Relaxed structures from a DFT study of Ru (P63/mmc); under a constant hydrostatic pressure of 8 GPa, in tension along [0001]

They can include metastable forms, forms that only their symmetry keeps from distorting, and reference structures, such as a clean host or a free molecule. Many lattices were held, and may come from another functional.

The crystal (Ru), relaxed in r2SCAN with its tensile strain held at 1% and its other strains free, under a hydrostatic pressure of 8 GPa:
{"group": "P6_3/mmc", "cell": {"a": 2.677, "c": 4.274}, "sites": [["Ru", "2c", "1/3", "2/3", 0.25]]}

The crystal (Ru), relaxed in r2SCAN with its tensile strain held at 2.5% and its other strains free, under a hydrostatic pressure of 8 GPa:
{"group": "P6_3/mmc", "cell": {"a": 2.668, "c": 4.337}, "sites": [["Ru", "2c", "1/3", "2/3", 0.25]]}

The crystal (Ru), relaxed in r2SCAN with its tensile strain held at 5% and its other strains free, under a hydrostatic pressure of 8 GPa:
{"group": "P6_3/mmc", "cell": {"a": 2.656, "c": 4.443}, "sites": [["Ru", "2c", "1/3", "2/3", 0.25]]}

The crystal (Ru), relaxed in r2SCAN with its tensile strain held at 7.5% and its other strains free, under a hydrostatic pressure of 8 GPa:
{"group": "P6_3/mmc", "cell": {"a": 2.645, "c": 4.549}, "sites": [["Ru", "2c", "1/3", "2/3", 0.25]]}

The crystal (Ru), relaxed in r2SCAN with its tensile strain held at 10% and its other strains free, under a hydrostatic pressure of 8 GPa:
{"group": "P6_3/mmc", "cell": {"a": 2.636, "c": 4.655}, "sites": [["Ru", "2c", "1/3", "2/3", 0.25]]}

The crystal (Ru), relaxed in r2SCAN with its tensile strain held at 12.5% and its other strains free, under a hydrostatic pressure of 8 GPa:
{"group": "P6_3/mmc", "cell": {"a": 2.628, "c": 4.761}, "sites": [["Ru", "2c", "1/3", "2/3", 0.25]]}

The crystal (Ru), relaxed in r2SCAN with its tensile strain held at 15% and its other strains free, under a hydrostatic pressure of 8 GPa:
{"group": "P6_3/mmc", "cell": {"a": 2.616, "c": 4.866}, "sites": [["Ru", "2c", "1/3", "2/3", 0.25]]}

The crystal (Ru), relaxed in r2SCAN with its tensile strain held at 20% and its other strains free, under a hydrostatic pressure of 8 GPa:
{"group": "P6_3/mmc", "cell": {"a": 2.593, "c": 5.078}, "sites": [["Ru", "2c", "1/3", "2/3", 0.25]]}

The crystal (Ru), relaxed in r2SCAN with its tensile strain held at 22.5% and its other strains free, under a hydrostatic pressure of 8 GPa:
{"group": "P6_3/mmc", "cell": {"a": 2.582, "c": 5.184}, "sites": [["Ru", "2c", "1/3", "2/3", 0.25]]}

The crystal (Ru), relaxed in r2SCAN with its tensile strain held at 25% and its other strains free, under a hydrostatic pressure of 8 GPa:
{"group": "P6_3/mmc", "cell": {"a": 2.574, "c": 5.29}, "sites": [["Ru", "2c", "1/3", "2/3", 0.25]]}

The crystal (Ru), relaxed in r2SCAN with its tensile strain held at 17.5% and its other strains free, under a hydrostatic pressure of 8 GPa:
{"group": "P6_3/mmc", "cell": {"a": 2.605, "c": 4.972}, "sites": [["Ru", "2c", "1/3", "2/3", 0.25]]}

The crystal (Ru), relaxed in PBEsol with its tensile strain held at 1% and its other strains free, under a hydrostatic pressure of 8 GPa:
{"group": "P6_3/mmc", "cell": {"a": 2.665, "c": 4.261}, "sites": [["Ru", "2c", "1/3", "2/3", 0.25]]}

The crystal (Ru), relaxed in PBEsol with its tensile strain held at 2.5% and its other strains free, under a hydrostatic pressure of 8 GPa:
{"group": "P6_3/mmc", "cell": {"a": 2.657, "c": 4.324}, "sites": [["Ru", "2c", "1/3", "2/3", 0.25]]}

The crystal (Ru), relaxed in PBEsol with its tensile strain held at 5% and its other strains free, under a hydrostatic pressure of 8 GPa:
{"group": "P6_3/mmc", "cell": {"a": 2.644, "c": 4.43}, "sites": [["Ru", "2c", "1/3", "2/3", 0.25]]}

The crystal (Ru), relaxed in PBEsol with its tensile strain held at 7.5% and its other strains free, under a hydrostatic pressure of 8 GPa:
{"group": "P6_3/mmc", "cell": {"a": 2.634, "c": 4.535}, "sites": [["Ru", "2c", "1/3", "2/3", 0.25]]}

The crystal (Ru), relaxed in PBEsol with its tensile strain held at 10% and its other strains free, under a hydrostatic pressure of 8 GPa:
{"group": "P6_3/mmc", "cell": {"a": 2.625, "c": 4.641}, "sites": [["Ru", "2c", "1/3", "2/3", 0.25]]}

The crystal (Ru), relaxed in PBEsol with its tensile strain held at 12.5% and its other strains free, under a hydrostatic pressure of 8 GPa:
{"group": "P6_3/mmc", "cell": {"a": 2.617, "c": 4.746}, "sites": [["Ru", "2c", "1/3", "2/3", 0.25]]}

The crystal (Ru), relaxed in PBEsol with its tensile strain held at 15% and its other strains free, under a hydrostatic pressure of 8 GPa:
{"group": "P6_3/mmc", "cell": {"a": 2.607, "c": 4.852}, "sites": [["Ru", "2c", "1/3", "2/3", 0.25]]}

The crystal (Ru), relaxed in PBEsol with its tensile strain held at 20% and its other strains free, under a hydrostatic pressure of 8 GPa:
{"group": "P6_3/mmc", "cell": {"a": 2.583, "c": 5.063}, "sites": [["Ru", "2c", "1/3", "2/3", 0.25]]}

The crystal (Ru), relaxed in PBEsol with its tensile strain held at 22.5% and its other strains free, under a hydrostatic pressure of 8 GPa:
{"group": "P6_3/mmc", "cell": {"a": 2.572, "c": 5.168}, "sites": [["Ru", "2c", "1/3", "2/3", 0.25]]}

The crystal (Ru), relaxed in PBEsol with its tensile strain held at 25% and its other strains free, under a hydrostatic pressure of 8 GPa:
{"group": "P6_3/mmc", "cell": {"a": 2.565, "c": 5.273}, "sites": [["Ru", "2c", "1/3", "2/3", 0.25]]}

The crystal (Ru), relaxed in PBEsol with its tensile strain held at 27.5% and its other strains free, under a hydrostatic pressure of 8 GPa:
{"group": "P6_3/mmc", "cell": {"a": 2.557, "c": 5.379}, "sites": [["Ru", "2c", "1/3", "2/3", 0.25]]}

The crystal (Ru), relaxed in PBEsol with its tensile strain held at 17.5% and its other strains free, under a hydrostatic pressure of 8 GPa:
{"group": "P6_3/mmc", "cell": {"a": 2.594, "c": 4.957}, "sites": [["Ru", "2c", "1/3", "2/3", 0.25]]}

The crystal (Ru), relaxed in RPBE with its tensile strain held at 1% and its other strains free, under a hydrostatic pressure of 8 GPa:
{"group": "P6_3/mmc", "cell": {"a": 2.704, "c": 4.321}, "sites": [["Ru", "2c", "1/3", "2/3", 0.25]]}

The crystal (Ru), relaxed in RPBE with its tensile strain held at 2.5% and its other strains free, under a hydrostatic pressure of 8 GPa:
{"group": "P6_3/mmc", "cell": {"a": 2.696, "c": 4.385}, "sites": [["Ru", "2c", "1/3", "2/3", 0.25]]}

The crystal (Ru), relaxed in RPBE with its tensile strain held at 5% and its other strains free, under a hydrostatic pressure of 8 GPa:
{"group": "P6_3/mmc", "cell": {"a": 2.684, "c": 4.492}, "sites": [["Ru", "2c", "1/3", "2/3", 0.25]]}

The crystal (Ru), relaxed in RPBE with its tensile strain held at 7.5% and its other strains free, under a hydrostatic pressure of 8 GPa:
{"group": "P6_3/mmc", "cell": {"a": 2.674, "c": 4.599}, "sites": [["Ru", "2c", "1/3", "2/3", 0.25]]}

The crystal (Ru), relaxed in RPBE with its tensile strain held at 10% and its other strains free, under a hydrostatic pressure of 8 GPa:
{"group": "P6_3/mmc", "cell": {"a": 2.665, "c": 4.706}, "sites": [["Ru", "2c", "1/3", "2/3", 0.25]]}

The crystal (Ru), relaxed in RPBE with its tensile strain held at 12.5% and its other strains free, under a hydrostatic pressure of 8 GPa:
{"group": "P6_3/mmc", "cell": {"a": 2.655, "c": 4.813}, "sites": [["Ru", "2c", "1/3", "2/3", 0.25]]}

The crystal (Ru), relaxed in RPBE with its tensile strain held at 15% and its other strains free, under a hydrostatic pressure of 8 GPa:
{"group": "P6_3/mmc", "cell": {"a": 2.645, "c": 4.92}, "sites": [["Ru", "2c", "1/3", "2/3", 0.25]]}

The crystal (Ru), relaxed in RPBE with its tensile strain held at 20% and its other strains free, under a hydrostatic pressure of 8 GPa:
{"group": "P6_3/mmc", "cell": {"a": 2.623, "c": 5.133}, "sites": [["Ru", "2c", "1/3", "2/3", 0.25]]}

The crystal (Ru), relaxed in RPBE with its tensile strain held at 22.5% and its other strains free, under a hydrostatic pressure of 8 GPa:
{"group": "P6_3/mmc", "cell": {"a": 2.612, "c": 5.24}, "sites": [["Ru", "2c", "1/3", "2/3", 0.25]]}

The crystal (Ru), relaxed in RPBE with its tensile strain held at 25% and its other strains free, under a hydrostatic pressure of 8 GPa:
{"group": "P6_3/mmc", "cell": {"a": 2.604, "c": 5.347}, "sites": [["Ru", "2c", "1/3", "2/3", 0.25]]}

The crystal (Ru), relaxed in RPBE with its tensile strain held at 17.5% and its other strains free, under a hydrostatic pressure of 8 GPa:
{"group": "P6_3/mmc", "cell": {"a": 2.634, "c": 5.026}, "sites": [["Ru", "2c", "1/3", "2/3", 0.25]]}
